Relaxed surfaces of Ga2Al2GeO8 (C2/m)

Miller indices refer to the conventional cell with roughly a = 11.8 Å, b = 3.0 Å, c = 9.3 Å, beta = 125.1°. A slab's termination, or an adsorbate's site, needn't be the most stable one. Unless it was free, the lattice is the bulk crystal's, which may come from another functional.

A (20-1) slab (4 Al, 4 Ga, 2 Ge and 16 O atoms), relaxed in r2SCAN:
26
Lattice="2.9432 0 0 1.4716 7.6237 0 0 0 26.2987" pbc="T T F"
O 2.943 3.247 6.899
Ga 1.472 3.003 7.805
O 1.472 1.428 8.907
O 1.472 4.422 9.202
Al 2.943 5.654 9.433
O 1.472 6.803 9.361
Ge 2.943 0.955 10.002
O 2.943 2.658 10.762
Al 1.472 3.723 11.042
O 1.472 0.444 11.197
O 2.943 5.127 11.214
Ga 2.943 6.64 12.345
O 1.472 3.509 12.904
O 1.472 6.566 13.395
Ga 2.943 3.435 13.954
O 2.943 2.008 15.102
O 2.943 4.948 15.085
Al 1.472 6.352 15.257
O 2.943 7.417 15.537
Ge 1.472 1.496 16.297
O 1.472 3.272 16.938
Al 2.943 4.421 16.866
O 1.472 5.653 17.097
O 2.943 1.024 17.392
Ga 1.472 7.072 18.494
O 2.943 6.828 19.399
